Relaxed structures from a DFT study of Mn on Cu's site at the top of the slip by 1/2[1-10] on (110) in Cu (Fm-3m)

They can include metastable forms and reference structures, such as a clean host or a free molecule. Learned potentials proposed many of the starting structures, and made any amorphous part.

A guest at one site (Cu135Mn, net moment 4.3 μB), relaxed in r2SCAN with the slip held:
136
Lattice="5.0568 -7.1514 0 5.0568 7.1514 0 0 -1.7878 21.5596" pbc="T T T"
Cu 3.765 -5.363 0.715
Mn 6.321 -5.364 0.715
Cu 1.264 -1.78 0.714
Cu 3.793 -1.788 0.715
Cu 6.321 -1.796 0.715
Cu 8.849 -1.788 0.715
Cu 3.82 1.788 0.715
Cu 6.321 1.788 0.715
Cu 5.042 -7.171 1.995
Cu 2.524 -3.57 1.982
Cu 5.042 -3.556 1.997
Cu 7.6 -3.556 1.997
Cu 2.543 -0.019 1.995
Cu 5.062 -0.006 1.983
Cu 7.58 -0.006 1.983
Cu 5.062 3.581 1.982
Cu 3.795 -5.364 3.247
Cu 3.791 1.788 3.247
Cu 6.321 1.788 3.246
Cu 6.321 -5.364 3.277
Cu 1.264 -1.791 3.255
Cu 3.792 -1.788 3.263
Cu 6.321 -1.784 3.255
Cu 8.849 -1.788 3.263
Cu 5.058 -7.151 4.518
Cu 2.529 -3.577 4.51
Cu 5.058 -3.576 4.519
Cu 7.584 -3.576 4.519
Cu 2.527 0 4.518
Cu 5.056 0.001 4.511
Cu 7.586 0.001 4.511
Cu 5.056 3.574 4.51
Cu 3.793 -5.364 5.779
Cu 6.321 -5.363 5.798
Cu 1.264 -1.79 5.783
Cu 3.793 -1.788 5.783
Cu 6.321 -1.786 5.783
Cu 8.849 -1.788 5.783
Cu 3.792 1.788 5.779
Cu 6.321 1.788 5.776
Cu 5.056 -7.152 7.027
Cu 2.529 -3.578 7.024
Cu 5.056 -3.575 7.027
Cu 7.586 -3.575 7.027
Cu 2.529 -0.001 7.027
Cu 5.057 0.002 7.025
Cu 7.585 0.002 7.025
Cu 5.057 3.574 7.024
Cu 3.793 -5.364 8.335
Cu 6.321 -5.364 8.341
Cu 1.264 -1.789 8.335
Cu 3.793 -1.788 8.335
Cu 6.321 -1.787 8.335
Cu 8.849 -1.788 8.335
Cu 3.792 1.788 8.335
Cu 6.321 1.788 8.333
Cu 5.057 -7.152 9.488
Cu 2.529 -3.576 9.487
Cu 5.057 -3.575 9.488
Cu 7.585 -3.575 9.488
Cu 2.528 0 9.488
Cu 5.057 0 9.488
Cu 7.585 0 9.488
Cu 5.056 3.576 9.487
Cu 5.057 -5.363 10.977
Cu 2.528 -1.788 10.976
Cu 5.057 -1.788 10.976
Cu 7.585 -1.788 10.976
Cu 2.529 1.788 10.977
Cu 5.057 1.788 10.975
Cu 7.585 1.788 10.975
Cu 5.057 5.363 10.976
Cu 3.793 -3.576 12.129
Cu 6.321 -3.575 12.129
Cu 1.264 0 12.125
Cu 3.792 0 12.128
Cu 6.321 0 12.131
Cu 8.85 0 12.128
Cu 3.792 3.576 12.129
Cu 6.321 3.575 12.129
Cu 5.057 -5.363 13.438
Cu 2.528 -1.788 13.438
Cu 5.056 -1.788 13.438
Cu 7.586 -1.788 13.438
Cu 2.528 1.788 13.438
Cu 5.056 1.788 13.437
Cu 7.585 1.788 13.437
Cu 5.057 5.363 13.438
Cu 3.793 -3.576 14.681
Cu 6.321 -3.575 14.681
Cu 1.264 0 14.676
Cu 3.792 0 14.681
Cu 6.321 0 14.683
Cu 8.85 0 14.681
Cu 3.793 3.575 14.681
Cu 6.321 3.575 14.681
Cu 5.056 -5.363 15.948
Cu 2.529 -1.789 15.948
Cu 2.529 1.789 15.948
Cu 5.056 5.363 15.948
Cu 5.057 -1.786 15.951
Cu 7.585 -1.786 15.951
Cu 5.057 1.786 15.95
Cu 7.585 1.786 15.95
Cu 3.793 -3.576 17.207
Cu 6.321 -3.574 17.207
Cu 1.264 0 17.193
Cu 3.792 0 17.211
Cu 6.321 0 17.213
Cu 8.85 0 17.211
Cu 3.792 3.576 17.207
Cu 6.321 3.573 17.207
Cu 5.058 -5.363 18.468
Cu 2.527 -1.788 18.467
Cu 5.056 -1.787 18.477
Cu 7.586 -1.787 18.477
Cu 2.527 1.788 18.468
Cu 5.056 1.787 18.476
Cu 7.586 1.787 18.476
Cu 5.058 5.363 18.467
Cu 3.793 -3.576 19.728
Cu 6.321 -3.572 19.735
Cu 1.264 0 19.713
Cu 3.79 0 19.744
Cu 6.321 0 19.744
Cu 8.852 0 19.744
Cu 3.793 3.576 19.728
Cu 6.321 3.572 19.735
Cu 5.042 -5.344 20.994
Cu 2.543 -1.807 20.992
Cu 5.062 -1.793 21.007
Cu 7.58 -1.793 21.007
Cu 2.543 1.807 20.994
Cu 5.062 1.793 21.006
Cu 7.58 1.793 21.006
Cu 5.042 5.344 20.992

A guest at one site (Cu135Mn, net moment 4.3 μB), relaxed in r2SCAN with the slip held:
136
Lattice="5.0568 -7.1514 0 5.0568 7.1514 0 0 -1.7878 21.5596" pbc="T T T"
Cu 3.793 -5.364 0.712
Cu 6.321 -5.364 0.712
Cu 1.264 -1.788 0.711
Cu 3.792 -1.787 0.711
Cu 6.321 -1.787 0.711
Cu 8.849 -1.788 0.711
Cu 3.792 1.788 0.71
Cu 6.321 1.788 0.71
Cu 5.057 -7.152 1.971
Cu 2.529 -3.576 1.973
Cu 5.057 -3.576 1.973
Cu 7.585 -3.576 1.973
Cu 2.528 0 1.972
Cu 5.057 0 1.973
Cu 7.585 0 1.972
Cu 5.057 3.576 1.972
Cu 3.792 -5.364 3.236
Cu 6.321 -5.364 3.236
Cu 1.265 -1.788 3.235
Cu 3.793 -1.787 3.236
Cu 6.321 -1.787 3.236
Cu 8.849 -1.788 3.235
Cu 3.793 1.787 3.235
Cu 6.32 1.787 3.235
Cu 5.057 -7.152 4.489
Cu 2.528 -3.576 4.494
Cu 5.057 -3.576 4.492
Cu 7.585 -3.576 4.494
Cu 2.53 0 4.494
Cu 5.057 0 4.497
Cu 7.584 0 4.494
Cu 5.057 3.576 4.491
Cu 3.794 -5.368 5.758
Cu 6.32 -5.368 5.758
Cu 1.264 -1.783 5.757
Cu 3.794 -1.79 5.762
Cu 6.32 -1.79 5.762
Cu 8.85 -1.783 5.757
Cu 3.794 1.79 5.761
Cu 6.32 1.79 5.761
Cu 5.057 -7.152 7.017
Cu 2.529 -3.576 7.001
Cu 5.057 -3.587 7
Cu 7.585 -3.576 7.001
Cu 2.531 0 7.005
Cu 5.057 0 7.008
Cu 7.582 0 7.005
Cu 5.057 3.587 6.999
Cu 3.776 -5.364 8.307
Cu 6.338 -5.364 8.307
Cu 1.281 -1.787 8.305
Cu 3.804 -1.805 8.31
Cu 6.31 -1.805 8.31
Cu 8.833 -1.787 8.305
Cu 3.803 1.805 8.31
Cu 6.31 1.805 8.31
Cu 2.528 -3.575 9.48
Cu 5.057 -3.601 9.466
Cu 7.585 -3.575 9.48
Cu 2.597 -0.001 9.46
Cu 5.057 0 9.468
Cu 7.516 -0.001 9.46
Cu 5.057 3.602 9.465
Mn 5.057 -7.151 9.603
Cu 2.486 -1.779 10.967
Cu 5.057 -1.796 10.954
Cu 7.628 -1.779 10.967
Cu 2.486 1.779 10.966
Cu 5.057 1.796 10.953
Cu 7.628 1.779 10.966
Cu 5.057 -5.28 11.072
Cu 5.057 5.279 11.074
Cu 3.788 0 12.114
Cu 6.325 0 12.114
Cu 3.776 -3.535 12.161
Cu 6.337 -3.535 12.161
Cu 1.247 0 12.156
Cu 8.866 0 12.156
Cu 3.776 3.535 12.161
Cu 6.338 3.535 12.161
Cu 2.518 -1.778 13.447
Cu 5.057 -1.771 13.439
Cu 7.595 -1.778 13.447
Cu 2.518 1.778 13.447
Cu 5.057 1.772 13.438
Cu 7.596 1.778 13.447
Cu 5.057 -5.349 13.487
Cu 5.057 5.349 13.487
Cu 3.791 -3.565 14.699
Cu 6.322 -3.565 14.699
Cu 1.261 0 14.71
Cu 3.789 0 14.687
Cu 6.325 0 14.687
Cu 8.853 0 14.71
Cu 3.791 3.564 14.699
Cu 6.323 3.564 14.699
Cu 5.057 -5.358 15.976
Cu 2.526 -1.787 15.962
Cu 5.057 -1.781 15.96
Cu 7.588 -1.787 15.962
Cu 2.525 1.787 15.962
Cu 5.057 1.781 15.959
Cu 7.588 1.787 15.962
Cu 5.057 5.358 15.976
Cu 3.792 -3.571 17.222
Cu 6.321 -3.571 17.222
Cu 1.263 0 17.229
Cu 3.79 0 17.219
Cu 6.323 0 17.219
Cu 8.85 0 17.229
Cu 3.792 3.571 17.223
Cu 6.322 3.571 17.223
Cu 5.057 -5.361 18.489
Cu 2.527 -1.788 18.485
Cu 5.057 -1.786 18.484
Cu 7.587 -1.788 18.485
Cu 2.527 1.788 18.485
Cu 5.057 1.786 18.483
Cu 7.587 1.788 18.485
Cu 5.057 5.361 18.488
Cu 3.793 -3.574 19.747
Cu 6.321 -3.574 19.747
Cu 3.792 0 19.745
Cu 6.321 0 19.745
Cu 3.792 3.574 19.748
Cu 6.321 3.574 19.748
Cu 1.264 0 19.75
Cu 8.85 0 19.75
Cu 5.057 -5.362 21.01
Cu 2.528 -1.788 21.008
Cu 5.057 -1.787 21.009
Cu 7.586 -1.788 21.008
Cu 2.528 1.788 21.008
Cu 5.057 1.787 21.008
Cu 7.586 1.788 21.008
Cu 5.057 5.362 21.009

A guest at one site (Cu135Mn, net moment 4.3 μB), relaxed in r2SCAN with the slip held:
136
Lattice="5.0568 -7.1514 0 5.0568 7.1514 0 0 -1.7878 21.5596" pbc="T T T"
Cu 3.793 -5.363 0.71
Cu 6.321 -5.363 0.705
Cu 1.264 -1.789 0.711
Cu 3.793 -1.788 0.71
Cu 6.321 -1.787 0.71
Cu 8.849 -1.788 0.71
Cu 3.792 1.788 0.71
Cu 6.321 1.788 0.712
Cu 5.056 -7.151 1.972
Cu 2.528 -3.577 1.974
Cu 5.056 -3.575 1.973
Cu 7.586 -3.575 1.973
Cu 2.529 0 1.972
Cu 5.057 0.001 1.975
Cu 7.585 0.001 1.975
Cu 5.057 3.574 1.974
Cu 3.793 -5.363 3.24
Cu 6.321 -5.363 3.226
Cu 1.264 -1.788 3.236
Cu 3.792 -1.788 3.235
Cu 6.321 -1.788 3.237
Cu 8.849 -1.788 3.235
Cu 3.792 1.788 3.24
Cu 6.321 1.788 3.239
Cu 5.058 -7.148 4.494
Cu 2.528 -3.577 4.497
Cu 5.058 -3.579 4.494
Cu 7.584 -3.579 4.494
Cu 2.527 0.003 4.494
Cu 5.057 0.002 4.498
Cu 7.585 0.002 4.498
Cu 5.057 3.574 4.497
Cu 3.793 -5.363 5.775
Cu 6.321 -5.363 5.758
Cu 1.264 -1.785 5.761
Cu 3.793 -1.788 5.75
Cu 6.321 -1.791 5.762
Cu 8.849 -1.788 5.75
Cu 3.792 1.788 5.775
Cu 6.321 1.788 5.768
Cu 5.045 -7.158 7.009
Cu 2.523 -3.57 7.01
Cu 5.044 -3.568 7.011
Cu 7.598 -3.568 7.011
Cu 2.54 -0.007 7.009
Cu 5.062 -0.006 7.011
Cu 7.579 -0.006 7.011
Cu 5.062 3.581 7.01
Cu 3.764 -5.363 8.342
Cu 1.264 -1.764 8.318
Cu 3.793 -1.788 8.298
Cu 6.321 -1.813 8.319
Cu 8.849 -1.788 8.298
Cu 3.821 1.788 8.342
Cu 6.321 1.788 8.317
Mn 6.321 -5.362 8.385
Cu 5.004 -7.191 9.512
Cu 2.507 -3.561 9.474
Cu 5.003 -3.536 9.514
Cu 7.639 -3.536 9.514
Cu 2.582 -0.04 9.512
Cu 5.078 -0.015 9.475
Cu 7.564 -0.015 9.475
Cu 5.079 3.591 9.474
Cu 5.067 -5.364 10.967
Cu 2.527 -1.811 11.008
Cu 5.059 -1.764 11.009
Cu 7.583 -1.764 11.009
Cu 2.518 1.787 10.967
Cu 5.048 1.788 10.961
Cu 7.594 1.788 10.961
Cu 5.058 5.34 11.008
Cu 3.8 -3.583 12.14
Cu 6.321 -3.573 12.133
Cu 1.264 -0.004 12.133
Cu 3.785 0.007 12.141
Cu 6.321 0.02 12.147
Cu 8.857 0.007 12.141
Cu 3.785 3.568 12.14
Cu 6.321 3.556 12.146
Cu 5.06 -5.363 13.444
Cu 2.525 1.788 13.444
Cu 5.053 1.788 13.444
Cu 7.589 1.788 13.444
Cu 2.528 -1.791 13.455
Cu 5.058 -1.785 13.455
Cu 7.584 -1.785 13.455
Cu 5.058 5.36 13.455
Cu 3.794 -3.577 14.692
Cu 6.321 -3.577 14.69
Cu 1.264 0.001 14.689
Cu 3.791 0.002 14.692
Cu 6.321 0.004 14.696
Cu 8.851 0.002 14.692
Cu 3.791 3.574 14.692
Cu 6.321 3.571 14.694
Cu 5.057 -5.364 15.96
Cu 2.528 -1.788 15.961
Cu 5.057 -1.787 15.962
Cu 7.585 -1.787 15.962
Cu 2.528 1.788 15.96
Cu 5.056 1.788 15.96
Cu 7.586 1.788 15.96
Cu 5.057 5.363 15.961
Cu 3.793 -3.576 17.219
Cu 6.321 -3.575 17.217
Cu 1.264 0 17.216
Cu 3.792 0 17.218
Cu 6.321 0 17.221
Cu 8.85 0 17.218
Cu 3.792 3.576 17.219
Cu 6.321 3.575 17.219
Cu 5.057 -5.363 18.483
Cu 2.528 -1.788 18.483
Cu 5.057 -1.788 18.483
Cu 7.585 -1.788 18.483
Cu 2.528 1.788 18.483
Cu 5.057 1.788 18.483
Cu 7.585 1.788 18.483
Cu 5.057 5.363 18.483
Cu 3.793 -3.576 19.745
Cu 6.321 -3.575 19.744
Cu 1.264 0 19.741
Cu 3.792 0 19.744
Cu 6.321 0 19.747
Cu 8.85 0 19.744
Cu 3.793 3.576 19.745
Cu 6.321 3.575 19.745
Cu 5.057 -5.363 21.008
Cu 2.528 -1.788 21.008
Cu 5.056 -1.788 21.008
Cu 7.585 -1.788 21.008
Cu 2.528 1.788 21.008
Cu 5.057 1.788 21.008
Cu 7.585 1.788 21.008
Cu 5.057 5.363 21.008

A guest at one site (Cu135Mn, net moment 4.3 μB), relaxed in r2SCAN with the slip held:
136
Lattice="5.0568 -7.1514 0 5.0568 7.1514 0 0 -1.7878 21.5596" pbc="T T T"
Cu 3.792 -5.362 0.707
Cu 6.322 -5.362 0.707
Cu 1.265 -1.789 0.706
Cu 3.792 -1.785 0.711
Cu 6.321 -1.785 0.711
Cu 8.849 -1.789 0.706
Cu 3.793 1.786 0.71
Cu 6.321 1.786 0.71
Cu 5.057 -7.151 1.954
Cu 2.528 -3.576 1.971
Cu 5.057 -3.573 1.97
Cu 7.585 -3.576 1.971
Cu 2.527 0 1.974
Cu 5.057 0 1.978
Cu 7.586 0 1.974
Cu 5.057 3.573 1.97
Cu 3.794 -5.364 3.23
Cu 6.319 -5.364 3.23
Cu 1.263 -1.787 3.229
Cu 3.792 -1.786 3.24
Cu 6.322 -1.786 3.24
Cu 8.851 -1.787 3.229
Cu 3.792 1.786 3.239
Cu 6.321 1.786 3.239
Cu 5.057 -7.151 4.473
Cu 2.528 -3.576 4.487
Cu 5.057 -3.574 4.494
Cu 7.585 -3.576 4.487
Cu 2.526 0 4.504
Cu 5.057 0 4.505
Cu 7.587 0 4.504
Cu 5.057 3.574 4.493
Cu 3.777 -5.344 5.757
Cu 6.337 -5.344 5.757
Cu 1.279 -1.807 5.754
Cu 3.798 -1.797 5.771
Cu 6.315 -1.797 5.771
Cu 8.834 -1.807 5.754
Cu 3.798 1.797 5.77
Cu 6.315 1.797 5.77
Mn 5.057 -7.151 7.031
Cu 2.528 -3.576 7.026
Cu 5.057 -3.59 7.021
Cu 7.585 -3.576 7.026
Cu 2.557 0 7.015
Cu 5.057 0 7.017
Cu 7.557 0 7.015
Cu 5.057 3.589 7.019
Cu 3.796 -1.794 8.329
Cu 6.318 -1.794 8.329
Cu 3.796 1.794 8.329
Cu 6.318 1.794 8.329
Cu 3.782 -5.348 8.355
Cu 6.331 -5.348 8.355
Cu 1.275 -1.803 8.352
Cu 8.839 -1.803 8.352
Cu 5.057 -7.152 9.539
Cu 2.527 -3.575 9.509
Cu 5.057 -3.567 9.493
Cu 7.586 -3.575 9.509
Cu 2.53 0 9.48
Cu 5.057 0 9.481
Cu 7.583 0 9.48
Cu 5.057 3.568 9.491
Cu 5.057 -5.348 10.99
Cu 2.528 -1.779 10.984
Cu 5.057 -1.782 10.982
Cu 7.586 -1.779 10.984
Cu 2.527 1.779 10.983
Cu 5.057 1.782 10.98
Cu 7.586 1.779 10.983
Cu 5.057 5.347 10.99
Cu 3.791 -3.571 12.137
Cu 6.323 -3.571 12.137
Cu 1.259 0 12.139
Cu 3.793 0 12.14
Cu 6.321 0 12.14
Cu 8.854 0 12.139
Cu 3.79 3.57 12.137
Cu 6.324 3.57 12.137
Cu 5.057 -5.361 13.447
Cu 2.527 -1.787 13.446
Cu 5.057 -1.787 13.447
Cu 7.587 -1.787 13.446
Cu 2.527 1.787 13.445
Cu 5.057 1.787 13.446
Cu 7.587 1.787 13.445
Cu 5.057 5.361 13.447
Cu 3.792 -3.575 14.69
Cu 6.321 -3.575 14.69
Cu 1.264 0 14.692
Cu 3.792 0 14.69
Cu 6.322 0 14.69
Cu 8.849 0 14.692
Cu 3.792 3.575 14.69
Cu 6.321 3.575 14.69
Cu 5.057 -5.363 15.957
Cu 2.528 -1.788 15.958
Cu 5.057 -1.788 15.958
Cu 7.586 -1.788 15.958
Cu 2.528 1.788 15.958
Cu 5.057 1.787 15.957
Cu 7.586 1.788 15.958
Cu 5.057 5.363 15.956
Cu 3.793 -3.575 17.217
Cu 6.321 -3.575 17.217
Cu 1.264 0 17.218
Cu 3.792 0 17.216
Cu 6.321 0 17.216
Cu 8.85 0 17.218
Cu 3.793 3.575 17.216
Cu 6.321 3.575 17.216
Cu 5.057 -5.363 18.48
Cu 2.528 -1.788 18.48
Cu 5.057 -1.788 18.482
Cu 7.586 -1.788 18.48
Cu 2.528 1.788 18.48
Cu 5.057 1.787 18.48
Cu 7.585 1.788 18.48
Cu 5.057 5.363 18.476
Cu 3.792 -3.575 19.744
Cu 6.322 -3.575 19.744
Cu 1.264 0.001 19.743
Cu 3.792 0 19.743
Cu 6.321 0 19.743
Cu 8.85 0.001 19.743
Cu 3.793 3.575 19.742
Cu 6.32 3.575 19.742
Cu 5.057 -5.361 21.005
Cu 2.528 -1.788 21.005
Cu 5.057 -1.788 21.008
Cu 7.586 -1.788 21.005
Cu 2.528 1.788 21.006
Cu 5.057 1.786 21.006
Cu 7.585 1.788 21.006
Cu 5.057 5.363 20.999

A guest at one site (Cu135Mn, net moment 4.3 μB), relaxed in r2SCAN with the slip held:
136
Lattice="5.0568 -7.1514 0 5.0568 7.1514 0 0 -1.7878 21.5596" pbc="T T T"
Cu 3.778 -5.383 0.731
Cu 6.336 -5.383 0.731
Cu 1.259 -1.782 0.718
Cu 3.778 -1.769 0.733
Cu 6.335 -1.769 0.733
Cu 8.854 -1.782 0.718
Cu 3.797 1.783 0.718
Cu 6.316 1.783 0.718
Cu 5.057 -7.154 1.989
Cu 2.531 -3.576 1.981
Cu 5.057 -3.576 2.012
Cu 7.583 -3.576 1.981
Cu 2.528 0 1.997
Cu 5.057 0.003 1.99
Cu 7.585 0 1.997
Cu 5.057 3.576 1.981
Cu 1.265 -1.789 3.249
Cu 8.849 -1.789 3.249
Cu 3.794 -5.364 3.258
Cu 6.319 -5.364 3.258
Cu 3.794 -1.788 3.259
Cu 6.32 -1.788 3.259
Cu 3.792 1.789 3.25
Cu 6.321 1.789 3.25
Cu 5.057 -7.153 4.514
Cu 2.529 -3.576 4.51
Cu 5.057 -3.576 4.528
Cu 7.584 -3.576 4.51
Cu 2.528 0 4.513
Cu 5.057 0.002 4.514
Cu 7.585 0 4.513
Cu 5.057 3.576 4.507
Cu 3.792 -5.364 5.781
Cu 6.322 -5.364 5.781
Cu 1.264 -1.79 5.778
Cu 3.792 -1.787 5.782
Cu 6.322 -1.787 5.782
Cu 8.849 -1.79 5.778
Cu 3.793 1.79 5.779
Cu 6.321 1.79 5.779
Cu 5.057 -7.153 7.025
Cu 2.529 -3.576 7.025
Cu 5.057 -3.576 7.03
Cu 7.585 -3.576 7.025
Cu 2.528 0 7.024
Cu 5.057 0.001 7.025
Cu 7.585 0 7.024
Cu 5.057 3.575 7.023
Cu 3.793 -5.364 8.333
Cu 6.321 -5.364 8.333
Cu 1.265 -1.788 8.332
Cu 3.793 -1.787 8.333
Cu 6.321 -1.787 8.333
Cu 8.849 -1.788 8.332
Cu 3.792 1.788 8.333
Cu 6.321 1.788 8.333
Cu 5.057 -7.153 9.486
Cu 2.529 -3.576 9.487
Cu 5.057 -3.575 9.49
Cu 7.585 -3.576 9.487
Cu 2.528 0 9.486
Cu 5.057 0.001 9.487
Cu 7.586 0 9.486
Cu 5.057 3.575 9.485
Cu 5.057 -5.364 10.97
Cu 2.529 -1.788 10.974
Cu 5.057 -1.787 10.974
Cu 7.585 -1.788 10.974
Cu 2.528 1.788 10.973
Cu 5.057 1.788 10.975
Cu 7.585 1.788 10.973
Cu 5.057 5.362 10.973
Cu 3.793 -3.576 12.128
Cu 6.321 -3.576 12.128
Cu 1.264 0 12.127
Cu 3.792 0 12.128
Cu 6.321 0 12.128
Cu 8.85 0 12.127
Cu 3.792 3.576 12.127
Cu 6.321 3.576 12.127
Cu 5.057 -5.364 13.43
Cu 2.528 -1.788 13.436
Cu 5.057 -1.786 13.435
Cu 7.585 -1.788 13.436
Cu 2.528 1.788 13.435
Cu 5.057 1.788 13.437
Cu 7.585 1.788 13.435
Cu 5.057 5.362 13.436
Cu 3.792 -3.575 14.679
Cu 6.322 -3.575 14.679
Cu 1.265 -0.001 14.678
Cu 3.792 0.002 14.682
Cu 6.321 0.002 14.682
Cu 8.849 -0.001 14.678
Cu 3.793 3.574 14.681
Cu 6.321 3.574 14.681
Cu 5.057 -5.364 15.932
Cu 2.528 -1.788 15.947
Cu 5.057 -1.786 15.946
Cu 7.585 -1.788 15.947
Cu 5.057 5.361 15.947
Cu 2.528 1.788 15.95
Cu 5.057 1.788 15.953
Cu 7.586 1.788 15.95
Cu 3.794 -3.576 17.202
Cu 6.319 -3.576 17.202
Cu 1.263 0 17.201
Cu 3.792 0.001 17.211
Cu 6.322 0.001 17.211
Cu 8.851 0 17.201
Cu 3.792 3.574 17.21
Cu 6.321 3.574 17.21
Cu 5.057 -5.363 18.448
Cu 2.528 -1.788 18.463
Cu 5.057 -1.785 18.471
Cu 7.585 -1.788 18.463
Cu 2.526 1.788 18.479
Cu 5.057 1.788 18.48
Cu 7.587 1.788 18.479
Cu 5.057 5.36 18.47
Cu 3.778 -3.556 19.729
Cu 6.336 -3.556 19.729
Cu 1.279 -0.019 19.727
Cu 3.798 -0.006 19.743
Cu 6.316 -0.006 19.743
Cu 8.835 -0.019 19.727
Cu 3.797 3.581 19.742
Cu 6.316 3.581 19.742
Mn 5.057 -5.364 21.01
Cu 2.528 -1.788 21.01
Cu 5.057 -1.796 21.01
Cu 7.585 -1.788 21.01
Cu 2.556 1.788 21.01
Cu 5.057 1.788 21.01
Cu 7.558 1.788 21.01
Cu 5.057 5.372 21.009
